Relaxed structures from a DFT study of these cases:
- a single Mo adatom on TiN(111), with a full layer of O in the places of the next N
- a 2-atom Mo cluster on TiN(111), with a full layer of O in the places of the next N
- a 3-atom Mo cluster on TiN(111), with a full layer of O in the places of the next N
- a 4-atom Mo cluster on TiN(111), with a full layer of O in the places of the next N
- a 5-atom Mo cluster on TiN(111), with a full layer of O in the places of the next N
- a 6-atom Mo cluster on TiN(111), with a full layer of O in the places of the next N

They can include metastable forms and reference structures, such as a clean host or a free molecule. Learned potentials proposed many of the starting structures, and made any amorphous part.

A slab (MoN36O24Ti48), relaxed in r2SCAN+rVV10 with the first 48 atoms held:
109
Lattice="10.3475 0 0 -5.1737 8.9612 0 0 0 27.7" pbc="T T F"
O 1.725 0 2
O 6.898 0 2
O -0.862 1.494 2
O 4.311 1.494 2
O 1.725 2.987 2
O 6.898 2.987 2
O -0.862 4.481 2
O 4.311 4.481 2
O -3.449 5.974 2
O 1.725 5.974 2
O -0.862 7.468 2
O 4.311 7.468 2
Ti 3.449 0 2.95
Ti 8.623 0 2.95
Ti 0.862 1.494 2.95
Ti 6.036 1.494 2.95
Ti -1.725 2.987 2.95
Ti 3.449 2.987 2.95
Ti 0.862 4.481 2.95
Ti 6.036 4.481 2.95
Ti -1.725 5.974 2.95
Ti 3.449 5.974 2.95
Ti -4.312 7.468 2.95
Ti 0.862 7.468 2.95
N 0 0 4.17
N 5.174 0 4.17
N 2.587 1.494 4.17
N 7.761 1.494 4.17
N 0 2.987 4.17
N 5.174 2.987 4.17
N -2.587 4.481 4.17
N 2.587 4.481 4.17
N 0 5.974 4.17
N 5.174 5.974 4.17
N -2.587 7.468 4.17
N 2.587 7.468 4.17
Ti 1.725 0 5.389
Ti 6.898 0 5.389
Ti -0.862 1.494 5.389
Ti 4.311 1.494 5.389
Ti 1.725 2.987 5.389
Ti 6.898 2.987 5.389
Ti -0.862 4.481 5.389
Ti 4.311 4.481 5.389
Ti -3.449 5.974 5.389
Ti 1.725 5.974 5.389
Ti -0.862 7.468 5.389
Ti 4.311 7.468 5.389
N 8.624 0.002 6.609
N 0.865 1.498 6.608
N 6.038 1.49 6.608
N -1.722 2.991 6.608
N 3.45 2.986 6.609
N 0.863 4.481 6.609
N 6.031 4.481 6.608
N -1.726 5.974 6.609
N 3.448 5.974 6.609
N 0.863 7.467 6.609
N 6.031 7.468 6.608
N -1.722 8.957 6.608
Ti 0.004 0.01 7.809
Ti 5.168 0.009 7.808
Ti 2.593 1.484 7.809
Ti 7.767 1.502 7.809
Ti -0.005 2.978 7.808
Ti 5.178 2.977 7.809
Ti 2.589 4.477 7.821
Ti 7.749 4.481 7.809
Ti -0.004 5.974 7.821
Ti 5.184 5.974 7.808
Ti -2.598 7.466 7.809
Ti 2.589 7.471 7.821
N 1.725 5.974 9.013
N 1.724 0 9.055
N 6.901 0.002 9.057
N 4.308 1.5 9.064
N 9.481 1.487 9.064
N 1.728 2.986 9.058
N 6.898 2.987 9.055
N -0.865 4.483 9.058
N 4.311 4.478 9.058
N -3.442 5.974 9.064
N -0.865 7.466 9.058
N 4.311 7.471 9.057
Ti 8.641 0.032 10.298
Ti 0.871 1.51 10.295
Ti 6.045 1.479 10.294
Ti -1.715 3.003 10.295
Ti 3.468 2.957 10.297
Ti 0.872 4.498 10.272
Ti 6.018 4.483 10.295
Ti -1.76 5.975 10.297
Ti 3.43 5.975 10.271
Ti 0.873 7.451 10.271
Ti 6.019 7.468 10.294
Ti -1.714 8.947 10.295
O 0.011 0.007 11.23
O 2.587 1.48 11.23
O 7.761 1.506 11.23
O 0.007 3 11.239
O 5.185 2.98 11.23
O 7.749 4.474 11.23
O 5.159 5.974 11.239
O -2.598 7.474 11.23
O 0.007 8.949 11.239
O 2.646 4.378 11.417
O -0.118 5.974 11.417
O 2.646 7.571 11.417
Mo 1.725 5.975 12.153

A slab (MoN36O24Ti48), relaxed in RPBE with the first 48 atoms held:
109
Lattice="10.3475 0 0 -5.1737 8.9612 0 0 0 27.7" pbc="T T F"
O 1.725 0 2
O 6.898 0 2
O -0.862 1.494 2
O 4.311 1.494 2
O 1.725 2.987 2
O 6.898 2.987 2
O -0.862 4.481 2
O 4.311 4.481 2
O -3.449 5.974 2
O 1.725 5.974 2
O -0.862 7.468 2
O 4.311 7.468 2
Ti 3.449 0 2.95
Ti 8.623 0 2.95
Ti 0.862 1.494 2.95
Ti 6.036 1.494 2.95
Ti -1.725 2.987 2.95
Ti 3.449 2.987 2.95
Ti 0.862 4.481 2.95
Ti 6.036 4.481 2.95
Ti -1.725 5.974 2.95
Ti 3.449 5.974 2.95
Ti -4.312 7.468 2.95
Ti 0.862 7.468 2.95
N 0 0 4.17
N 5.174 0 4.17
N 2.587 1.494 4.17
N 7.761 1.494 4.17
N 0 2.987 4.17
N 5.174 2.987 4.17
N -2.587 4.481 4.17
N 2.587 4.481 4.17
N 0 5.974 4.17
N 5.174 5.974 4.17
N -2.587 7.468 4.17
N 2.587 7.468 4.17
Ti 1.725 0 5.389
Ti 6.898 0 5.389
Ti -0.862 1.494 5.389
Ti 4.311 1.494 5.389
Ti 1.725 2.987 5.389
Ti 6.898 2.987 5.389
Ti -0.862 4.481 5.389
Ti 4.311 4.481 5.389
Ti -3.449 5.974 5.389
Ti 1.725 5.974 5.389
Ti -0.862 7.468 5.389
Ti 4.311 7.468 5.389
N 8.624 0.002 6.641
N 0.864 1.497 6.641
N 6.037 1.49 6.641
N -1.723 2.99 6.641
N 3.45 2.986 6.641
N 0.863 4.481 6.641
N 6.033 4.481 6.641
N -1.726 5.974 6.641
N 3.448 5.974 6.641
N 0.863 7.467 6.641
N 6.033 7.467 6.641
N -1.723 8.959 6.641
Ti 0.004 0.008 7.867
Ti 5.169 0.009 7.862
Ti 2.592 1.486 7.867
Ti 7.766 1.502 7.867
Ti -0.005 2.979 7.862
Ti 5.178 2.979 7.867
Ti 2.588 4.478 7.874
Ti 7.751 4.481 7.867
Ti -0.003 5.974 7.874
Ti 5.184 5.974 7.862
Ti -2.596 7.468 7.867
Ti 2.588 7.471 7.874
N 1.725 0 9.129
N 6.899 0 9.131
N 4.305 1.504 9.14
N 9.479 1.483 9.14
N 1.725 2.987 9.131
N 6.898 2.987 9.129
N -0.863 4.481 9.131
N 4.311 4.48 9.131
N -3.437 5.974 9.14
N 1.725 5.974 9.085
N -0.863 7.467 9.131
N 4.311 7.469 9.131
Ti 8.633 0.018 10.397
Ti 0.868 1.505 10.389
Ti 6.042 1.482 10.388
Ti -1.717 2.998 10.388
Ti 3.46 2.969 10.397
Ti 0.868 4.49 10.354
Ti 6.023 4.482 10.389
Ti -1.746 5.974 10.396
Ti 3.438 5.974 10.354
Ti 0.868 7.458 10.354
Ti 6.023 7.467 10.388
Ti -1.717 8.951 10.389
O 0.011 0.005 11.357
O 2.585 1.482 11.357
O 7.759 1.505 11.357
O 0.006 2.997 11.364
O 5.185 2.983 11.357
O 7.751 4.473 11.357
O 5.162 5.974 11.364
O -2.596 7.475 11.357
O 0.006 8.951 11.364
O 2.647 4.377 11.577
O -0.119 5.974 11.576
O 2.646 7.571 11.577
Mo 1.725 5.974 12.288

A slab (MoN36O24Ti48), relaxed in PBEsol with the first 48 atoms held:
109
Lattice="10.3475 0 0 -5.1737 8.9612 0 0 0 27.7" pbc="T T F"
O 1.725 0 2
O 6.898 0 2
O -0.862 1.494 2
O 4.311 1.494 2
O 1.725 2.987 2
O 6.898 2.987 2
O -0.862 4.481 2
O 4.311 4.481 2
O -3.449 5.974 2
O 1.725 5.974 2
O -0.862 7.468 2
O 4.311 7.468 2
Ti 3.449 0 2.95
Ti 8.623 0 2.95
Ti 0.862 1.494 2.95
Ti 6.036 1.494 2.95
Ti -1.725 2.987 2.95
Ti 3.449 2.987 2.95
Ti 0.862 4.481 2.95
Ti 6.036 4.481 2.95
Ti -1.725 5.974 2.95
Ti 3.449 5.974 2.95
Ti -4.312 7.468 2.95
Ti 0.862 7.468 2.95
N 0 0 4.17
N 5.174 0 4.17
N 2.587 1.494 4.17
N 7.761 1.494 4.17
N 0 2.987 4.17
N 5.174 2.987 4.17
N -2.587 4.481 4.17
N 2.587 4.481 4.17
N 0 5.974 4.17
N 5.174 5.974 4.17
N -2.587 7.468 4.17
N 2.587 7.468 4.17
Ti 1.725 0 5.389
Ti 6.898 0 5.389
Ti -0.862 1.494 5.389
Ti 4.311 1.494 5.389
Ti 1.725 2.987 5.389
Ti 6.898 2.987 5.389
Ti -0.862 4.481 5.389
Ti 4.311 4.481 5.389
Ti -3.449 5.974 5.389
Ti 1.725 5.974 5.389
Ti -0.862 7.468 5.389
Ti 4.311 7.468 5.389
N 8.623 0.001 6.596
N 0.864 1.497 6.595
N 6.037 1.49 6.595
N -1.722 2.99 6.595
N 3.449 2.987 6.596
N 0.863 4.481 6.595
N 6.032 4.481 6.595
N -1.725 5.974 6.596
N 3.449 5.974 6.595
N 0.863 7.467 6.595
N 6.032 7.467 6.595
N -1.722 8.958 6.595
Ti 0.004 0.009 7.787
Ti 5.169 0.009 7.786
Ti 2.592 1.485 7.788
Ti 7.766 1.502 7.787
Ti -0.005 2.979 7.787
Ti 5.178 2.979 7.787
Ti 2.588 4.478 7.801
Ti 7.751 4.481 7.788
Ti -0.003 5.974 7.801
Ti 5.184 5.974 7.786
Ti -2.597 7.467 7.787
Ti 2.588 7.47 7.801
N 1.725 0 9.021
N 6.901 0.004 9.022
N 4.306 1.503 9.031
N 9.48 1.484 9.031
N 1.727 2.984 9.022
N 6.898 2.987 9.021
N -0.866 4.481 9.022
N 4.313 4.477 9.022
N -3.438 5.974 9.03
N 1.725 5.974 8.975
N -0.866 7.468 9.022
N 4.313 7.471 9.022
Ti 0.868 4.491 10.215
Ti 3.437 5.974 10.215
Ti 0.868 7.457 10.214
Ti 8.638 0.026 10.256
Ti 0.869 1.508 10.251
Ti 6.043 1.48 10.25
Ti -1.716 3 10.25
Ti 3.464 2.962 10.256
Ti 6.021 4.483 10.251
Ti -1.754 5.974 10.255
Ti 6.021 7.467 10.25
Ti -1.715 8.949 10.251
O 0.01 0.005 11.188
O 2.586 1.482 11.188
O 7.76 1.505 11.188
O 0.006 2.998 11.193
O 5.184 2.982 11.188
O 7.751 4.475 11.188
O 5.162 5.974 11.193
O -2.596 7.474 11.188
O 0.006 8.951 11.193
O 2.639 4.391 11.386
O -0.104 5.974 11.386
O 2.639 7.559 11.387
Mo 1.724 5.975 12.095

A slab (Mo2N36O24Ti48, net moment 2.2 μB), relaxed in r2SCAN+rVV10 with the first 48 atoms held:
110
Lattice="10.3475 0 0 -5.1737 8.9612 0 0 0 27.7" pbc="T T F"
O 1.725 0 2
O 6.898 0 2
O -0.862 1.494 2
O 4.311 1.494 2
O 1.725 2.987 2
O 6.898 2.987 2
O -0.862 4.481 2
O 4.311 4.481 2
O -3.449 5.974 2
O 1.725 5.974 2
O -0.862 7.468 2
O 4.311 7.468 2
Ti 3.449 0 2.95
Ti 8.623 0 2.95
Ti 0.862 1.494 2.95
Ti 6.036 1.494 2.95
Ti -1.725 2.987 2.95
Ti 3.449 2.987 2.95
Ti 0.862 4.481 2.95
Ti 6.036 4.481 2.95
Ti -1.725 5.974 2.95
Ti 3.449 5.974 2.95
Ti -4.312 7.468 2.95
Ti 0.862 7.468 2.95
N 0 0 4.17
N 5.174 0 4.17
N 2.587 1.494 4.17
N 7.761 1.494 4.17
N 0 2.987 4.17
N 5.174 2.987 4.17
N -2.587 4.481 4.17
N 2.587 4.481 4.17
N 0 5.974 4.17
N 5.174 5.974 4.17
N -2.587 7.468 4.17
N 2.587 7.468 4.17
Ti 1.725 0 5.389
Ti 6.898 0 5.389
Ti -0.862 1.494 5.389
Ti 4.311 1.494 5.389
Ti 1.725 2.987 5.389
Ti 6.898 2.987 5.389
Ti -0.862 4.481 5.389
Ti 4.311 4.481 5.389
Ti -3.449 5.974 5.389
Ti 1.725 5.974 5.389
Ti -0.862 7.468 5.389
Ti 4.311 7.468 5.389
N 8.623 0.002 6.608
N 0.861 1.495 6.615
N 6.034 1.491 6.614
N -1.72 2.988 6.613
N 3.447 2.985 6.614
N 0.863 4.482 6.608
N 6.036 4.48 6.61
N -1.723 5.972 6.612
N 3.448 5.979 6.613
N 0.864 7.468 6.615
N 6.033 7.468 6.612
N -1.727 8.956 6.608
Ti 5.163 0.001 7.839
Ti 2.593 1.485 7.839
Ti 7.759 1.494 7.823
Ti 0.002 2.997 7.841
Ti 5.175 2.989 7.814
Ti 2.588 4.479 7.823
Ti 7.751 4.475 7.82
Ti -0.003 5.968 7.833
Ti 5.174 5.963 7.82
Ti -2.594 7.456 7.829
Ti 2.595 7.474 7.841
Ti 5.169 8.956 7.833
N 1.733 0.014 9.057
N 4.307 1.486 9.061
N 9.48 1.494 9.068
N 1.715 2.991 9.063
N 6.895 2.988 9.057
N -0.859 4.478 9.06
N 4.314 4.478 9.057
N 1.728 5.97 9.068
N 6.896 5.97 9.058
N -0.855 7.482 9.058
N 4.307 7.469 9.06
N 1.733 8.955 9.063
Ti 6.034 1.453 10.246
Ti 3.415 2.965 10.246
Ti 6.047 4.5 10.229
Ti -1.665 5.999 10.23
Ti -4.32 7.532 10.23
Ti 8.611 0.034 10.33
Ti 0.864 1.504 10.31
Ti -1.707 2.99 10.287
Ti 0.897 4.487 10.33
Ti 3.443 5.991 10.287
Ti 0.87 7.475 10.31
Ti -1.739 8.936 10.327
O 10.337 0.009 11.248
O 0.009 2.991 11.245
O 0.013 5.97 11.248
O 2.586 7.478 11.244
O 2.586 1.48 11.251
O 7.745 1.513 11.254
O 5.147 2.941 11.331
O 2.612 4.477 11.254
O -2.613 7.422 11.284
O -0.012 8.953 11.251
O -2.512 4.489 11.368
O 5.143 6.043 11.368
Mo 6.52 5.319 12.657
Mo 5.497 3.547 13.24

A slab (Mo2N36O24Ti48, net moment 2.1 μB), relaxed in r2SCAN+rVV10 with the first 48 atoms held:
110
Lattice="10.3475 0 0 -5.1737 8.9612 0 0 0 27.7" pbc="T T F"
O 1.725 0 2
O 6.898 0 2
O -0.862 1.494 2
O 4.311 1.494 2
O 1.725 2.987 2
O 6.898 2.987 2
O -0.862 4.481 2
O 4.311 4.481 2
O -3.449 5.974 2
O 1.725 5.974 2
O -0.862 7.468 2
O 4.311 7.468 2
Ti 3.449 0 2.95
Ti 8.623 0 2.95
Ti 0.862 1.494 2.95
Ti 6.036 1.494 2.95
Ti -1.725 2.987 2.95
Ti 3.449 2.987 2.95
Ti 0.862 4.481 2.95
Ti 6.036 4.481 2.95
Ti -1.725 5.974 2.95
Ti 3.449 5.974 2.95
Ti -4.312 7.468 2.95
Ti 0.862 7.468 2.95
N 0 0 4.17
N 5.174 0 4.17
N 2.587 1.494 4.17
N 7.761 1.494 4.17
N 0 2.987 4.17
N 5.174 2.987 4.17
N -2.587 4.481 4.17
N 2.587 4.481 4.17
N 0 5.974 4.17
N 5.174 5.974 4.17
N -2.587 7.468 4.17
N 2.587 7.468 4.17
Ti 1.725 0 5.389
Ti 6.898 0 5.389
Ti -0.862 1.494 5.389
Ti 4.311 1.494 5.389
Ti 1.725 2.987 5.389
Ti 6.898 2.987 5.389
Ti -0.862 4.481 5.389
Ti 4.311 4.481 5.389
Ti -3.449 5.974 5.389
Ti 1.725 5.974 5.389
Ti -0.862 7.468 5.389
Ti 4.311 7.468 5.389
N 3.452 0.001 6.614
N 8.627 0.001 6.606
N 0.869 1.497 6.61
N 6.033 1.497 6.61
N -1.724 2.989 6.612
N 3.448 2.995 6.617
N 0.861 4.48 6.616
N 6.034 4.484 6.616
N -1.725 5.968 6.616
N 3.45 5.975 6.61
N -4.305 7.466 6.61
N 0.86 7.466 6.609
Ti 0.011 0.001 7.822
Ti 5.184 0.001 7.828
Ti 2.593 1.497 7.83
Ti 7.756 1.492 7.815
Ti -0.003 2.981 7.828
Ti 5.177 2.982 7.842
Ti 2.583 4.5 7.842
Ti 7.758 4.466 7.839
Ti 0.005 5.984 7.844
Ti 5.17 5.983 7.831
Ti -2.578 7.465 7.83
Ti 2.581 7.472 7.819
N 6.886 0.002 9.043
N -0.849 1.512 9.041
N 4.326 7.452 9.043
N 1.715 0.002 9.063
N 4.303 1.498 9.062
N 1.724 2.989 9.073
N 6.904 2.994 9.066
N -0.862 4.48 9.073
N 4.312 4.482 9.075
N -3.449 5.973 9.073
N 1.73 5.969 9.067
N -0.872 7.467 9.062
Ti 8.654 0.004 10.135
Ti 6.034 1.536 10.222
Ti 0.858 7.432 10.22
Ti 3.421 0.003 10.257
Ti 0.869 1.495 10.322
Ti -1.721 2.997 10.296
Ti 3.452 2.999 10.324
Ti 0.856 4.479 10.32
Ti 6.028 4.498 10.323
Ti -1.724 5.976 10.323
Ti 3.449 5.978 10.294
Ti -4.308 7.48 10.319
O 2.583 4.487 11.25
O 7.756 4.47 11.249
O 5.152 0.001 11.33
O 10.326 0.002 11.255
O 7.778 1.421 11.347
O 2.586 1.497 11.251
O -0.004 2.971 11.254
O 5.171 2.98 11.254
O -0.006 5.978 11.256
O 5.171 5.988 11.255
O -2.588 7.464 11.252
O 2.604 7.543 11.348
Mo 7.722 0.002 12.911
Mo 5.717 0.003 13.285

A slab (Mo2N36O24Ti48, net moment 1.7 μB), relaxed in r2SCAN+rVV10 with the first 48 atoms held:
110
Lattice="10.3475 0 0 -5.1737 8.9612 0 0 0 27.7" pbc="T T F"
O 1.725 0 2
O 6.898 0 2
O -0.862 1.494 2
O 4.311 1.494 2
O 1.725 2.987 2
O 6.898 2.987 2
O -0.862 4.481 2
O 4.311 4.481 2
O -3.449 5.974 2
O 1.725 5.974 2
O -0.862 7.468 2
O 4.311 7.468 2
Ti 3.449 0 2.95
Ti 8.623 0 2.95
Ti 0.862 1.494 2.95
Ti 6.036 1.494 2.95
Ti -1.725 2.987 2.95
Ti 3.449 2.987 2.95
Ti 0.862 4.481 2.95
Ti 6.036 4.481 2.95
Ti -1.725 5.974 2.95
Ti 3.449 5.974 2.95
Ti -4.312 7.468 2.95
Ti 0.862 7.468 2.95
N 0 0 4.17
N 5.174 0 4.17
N 2.587 1.494 4.17
N 7.761 1.494 4.17
N 0 2.987 4.17
N 5.174 2.987 4.17
N -2.587 4.481 4.17
N 2.587 4.481 4.17
N 0 5.974 4.17
N 5.174 5.974 4.17
N -2.587 7.468 4.17
N 2.587 7.468 4.17
Ti 1.725 0 5.389
Ti 6.898 0 5.389
Ti -0.862 1.494 5.389
Ti 4.311 1.494 5.389
Ti 1.725 2.987 5.389
Ti 6.898 2.987 5.389
Ti -0.862 4.481 5.389
Ti 4.311 4.481 5.389
Ti -3.449 5.974 5.389
Ti 1.725 5.974 5.389
Ti -0.862 7.468 5.389
Ti 4.311 7.468 5.389
N 3.448 0.004 6.613
N 0.863 1.495 6.61
N 6.036 1.492 6.613
N -1.724 2.987 6.607
N 3.453 2.989 6.613
N 0.865 4.481 6.607
N 6.037 4.482 6.61
N -1.725 5.977 6.607
N 3.453 5.975 6.613
N -4.312 7.472 6.613
N 0.863 7.469 6.611
N 3.447 8.96 6.613
Ti -0.003 0.008 7.829
Ti 2.585 1.499 7.828
Ti 7.765 1.501 7.828
Ti 0 2.99 7.818
Ti 5.182 2.989 7.829
Ti -2.585 4.482 7.817
Ti 2.581 4.483 7.827
Ti 0 5.975 7.816
Ti 5.18 5.975 7.828
Ti -2.582 7.464 7.827
Ti 2.586 7.465 7.827
Ti -0.002 8.959 7.827
N -0.861 4.483 9.044
N 1.724 0.004 9.068
N -0.856 1.484 9.056
N 4.313 1.494 9.068
N 1.732 2.979 9.056
N 6.887 2.988 9.056
N 4.315 4.482 9.068
N 1.732 5.986 9.055
N 6.887 5.977 9.056
N -0.856 7.48 9.055
N 4.312 7.469 9.068
N 1.724 8.96 9.067
Ti 8.607 2.96 10.214
Ti 0.902 4.486 10.219
Ti -1.74 6.012 10.218
Ti 3.444 0.016 10.315
Ti 8.619 0.001 10.313
Ti 0.853 1.52 10.306
Ti 6.038 1.49 10.313
Ti 3.463 2.998 10.312
Ti 6.063 4.486 10.307
Ti 3.465 5.978 10.315
Ti -4.309 7.486 10.312
Ti 0.856 7.457 10.305
O 10.343 0.006 11.24
O 2.584 1.502 11.239
O 7.759 1.492 11.239
O 5.181 2.986 11.24
O 2.588 4.482 11.237
O 5.182 5.976 11.239
O -2.586 7.469 11.237
O 2.584 7.46 11.239
O -0.005 8.955 11.239
O -0.017 3.02 11.315
O -2.55 4.483 11.315
O -0.017 5.944 11.314
Mo -0.862 4.482 12.78
Mo -0.862 4.484 14.762

A slab (Mo2N36O24Ti48, net moment 2.1 μB), relaxed in r2SCAN+rVV10 with the first 48 atoms held:
110
Lattice="10.3475 0 0 -5.1737 8.9612 0 0 0 27.7" pbc="T T F"
O 1.725 0 2
O 6.898 0 2
O -0.862 1.494 2
O 4.311 1.494 2
O 1.725 2.987 2
O 6.898 2.987 2
O -0.862 4.481 2
O 4.311 4.481 2
O -3.449 5.974 2
O 1.725 5.974 2
O -0.862 7.468 2
O 4.311 7.468 2
Ti 3.449 0 2.95
Ti 8.623 0 2.95
Ti 0.862 1.494 2.95
Ti 6.036 1.494 2.95
Ti -1.725 2.987 2.95
Ti 3.449 2.987 2.95
Ti 0.862 4.481 2.95
Ti 6.036 4.481 2.95
Ti -1.725 5.974 2.95
Ti 3.449 5.974 2.95
Ti -4.312 7.468 2.95
Ti 0.862 7.468 2.95
N 0 0 4.17
N 5.174 0 4.17
N 2.587 1.494 4.17
N 7.761 1.494 4.17
N 0 2.987 4.17
N 5.174 2.987 4.17
N -2.587 4.481 4.17
N 2.587 4.481 4.17
N 0 5.974 4.17
N 5.174 5.974 4.17
N -2.587 7.468 4.17
N 2.587 7.468 4.17
Ti 1.725 0 5.389
Ti 6.898 0 5.389
Ti -0.862 1.494 5.389
Ti 4.311 1.494 5.389
Ti 1.725 2.987 5.389
Ti 6.898 2.987 5.389
Ti -0.862 4.481 5.389
Ti 4.311 4.481 5.389
Ti -3.449 5.974 5.389
Ti 1.725 5.974 5.389
Ti -0.862 7.468 5.389
Ti 4.311 7.468 5.389
N 8.623 0 6.607
N 0.86 1.494 6.612
N 6.033 1.488 6.611
N -1.722 2.987 6.611
N 3.446 2.982 6.611
N 0.862 4.481 6.607
N 6.035 4.479 6.608
N -1.724 5.971 6.609
N 3.447 5.976 6.611
N 0.863 7.466 6.612
N 6.033 7.466 6.609
N -1.728 8.956 6.607
Ti 2.59 1.483 7.835
Ti 7.758 1.49 7.815
Ti 0 2.994 7.836
Ti 5.172 2.985 7.805
Ti 2.585 4.477 7.816
Ti 7.75 4.473 7.817
Ti -0.005 5.966 7.829
Ti 5.172 5.961 7.817
Ti -2.595 7.454 7.826
Ti 2.593 7.471 7.836
Ti -0.011 8.959 7.835
Ti 5.169 8.952 7.829
N 1.732 0.013 9.057
N 4.307 1.486 9.06
N 9.48 1.494 9.067
N 1.714 2.989 9.06
N 6.894 2.986 9.056
N -0.86 4.476 9.058
N 4.313 4.477 9.056
N 1.727 5.97 9.067
N 6.895 5.969 9.057
N -0.855 7.48 9.057
N 4.306 7.468 9.058
N 1.731 8.954 9.06
Ti 6.035 1.449 10.241
Ti 3.41 2.964 10.241
Ti 6.045 4.496 10.22
Ti -1.668 5.996 10.224
Ti -4.321 7.528 10.224
Ti 8.61 0.028 10.325
Ti 0.864 1.497 10.308
Ti -1.705 2.983 10.282
Ti 0.893 4.483 10.325
Ti 3.436 5.989 10.282
Ti 0.865 7.471 10.307
Ti -1.742 8.931 10.324
O 10.336 0.01 11.246
O 2.586 1.481 11.25
O 0.01 2.991 11.243
O 0.014 5.97 11.246
O 2.585 7.478 11.243
O -0.01 8.954 11.25
O 7.746 1.512 11.252
O 5.148 2.942 11.33
O 2.61 4.477 11.252
O -2.614 7.421 11.284
O -2.51 4.485 11.364
O 5.139 6.043 11.364
Mo 6.519 5.317 12.648
Mo 5.497 3.546 13.236

A slab (Mo2N36O24Ti48, net moment 1.8 μB), relaxed in r2SCAN+rVV10 with the first 48 atoms held:
110
Lattice="10.3475 0 0 -5.1737 8.9612 0 0 0 27.7" pbc="T T F"
O 1.725 0 2
O 6.898 0 2
O -0.862 1.494 2
O 4.311 1.494 2
O 1.725 2.987 2
O 6.898 2.987 2
O -0.862 4.481 2
O 4.311 4.481 2
O -3.449 5.974 2
O 1.725 5.974 2
O -0.862 7.468 2
O 4.311 7.468 2
Ti 3.449 0 2.95
Ti 8.623 0 2.95
Ti 0.862 1.494 2.95
Ti 6.036 1.494 2.95
Ti -1.725 2.987 2.95
Ti 3.449 2.987 2.95
Ti 0.862 4.481 2.95
Ti 6.036 4.481 2.95
Ti -1.725 5.974 2.95
Ti 3.449 5.974 2.95
Ti -4.312 7.468 2.95
Ti 0.862 7.468 2.95
N 0 0 4.17
N 5.174 0 4.17
N 2.587 1.494 4.17
N 7.761 1.494 4.17
N 0 2.987 4.17
N 5.174 2.987 4.17
N -2.587 4.481 4.17
N 2.587 4.481 4.17
N 0 5.974 4.17
N 5.174 5.974 4.17
N -2.587 7.468 4.17
N 2.587 7.468 4.17
Ti 1.725 0 5.389
Ti 6.898 0 5.389
Ti -0.862 1.494 5.389
Ti 4.311 1.494 5.389
Ti 1.725 2.987 5.389
Ti 6.898 2.987 5.389
Ti -0.862 4.481 5.389
Ti 4.311 4.481 5.389
Ti -3.449 5.974 5.389
Ti 1.725 5.974 5.389
Ti -0.862 7.468 5.389
Ti 4.311 7.468 5.389
N 3.449 0 6.608
N 8.623 0 6.605
N 0.865 1.493 6.611
N 6.035 1.494 6.605
N -1.725 2.987 6.608
N 3.448 2.989 6.611
N 0.86 4.479 6.611
N 6.034 4.482 6.611
N -1.725 5.972 6.611
N 3.449 5.974 6.608
N -4.309 7.468 6.611
N 0.862 7.467 6.605
Ti 5.175 -0.001 7.814
Ti 2.591 1.492 7.823
Ti 7.759 1.491 7.811
Ti -0.004 2.983 7.822
Ti 5.176 2.98 7.82
Ti 2.584 4.484 7.823
Ti 7.759 4.475 7.822
Ti 0.003 5.979 7.822
Ti 5.171 5.977 7.822
Ti -2.583 7.467 7.823
Ti 2.585 7.469 7.814
Ti 5.166 8.96 7.821
N 6.898 0 9.044
N 1.728 0 9.067
N -0.856 1.504 9.053
N 4.3 1.495 9.054
N 1.724 2.987 9.066
N 6.903 2.998 9.053
N -0.864 4.477 9.066
N 4.31 4.484 9.067
N -3.449 5.974 9.066
N 1.73 5.963 9.054
N -0.874 7.467 9.054
N 4.319 7.458 9.054
Ti 8.659 0.002 10.214
Ti 6.019 1.526 10.214
Ti 0.844 7.437 10.215
Ti 3.474 0.001 10.304
Ti 0.876 1.491 10.31
Ti 3.45 3.001 10.309
Ti 8.613 2.97 10.305
Ti 0.855 4.475 10.308
Ti 6.027 4.491 10.31
Ti -1.725 5.965 10.308
Ti 3.437 5.996 10.305
Ti -4.3 7.475 10.308
O 0.002 0.001 11.236
O 2.595 1.496 11.237
O -0.003 2.978 11.237
O 5.174 2.989 11.236
O 2.582 4.486 11.237
O 7.754 4.474 11.236
O -0.001 5.972 11.237
O 5.171 5.982 11.237
O -2.579 7.466 11.237
O 5.206 0 11.315
O 7.745 1.466 11.314
O 2.571 7.496 11.316
Mo 6.898 0.004 12.769
Mo 6.896 0.02 14.755
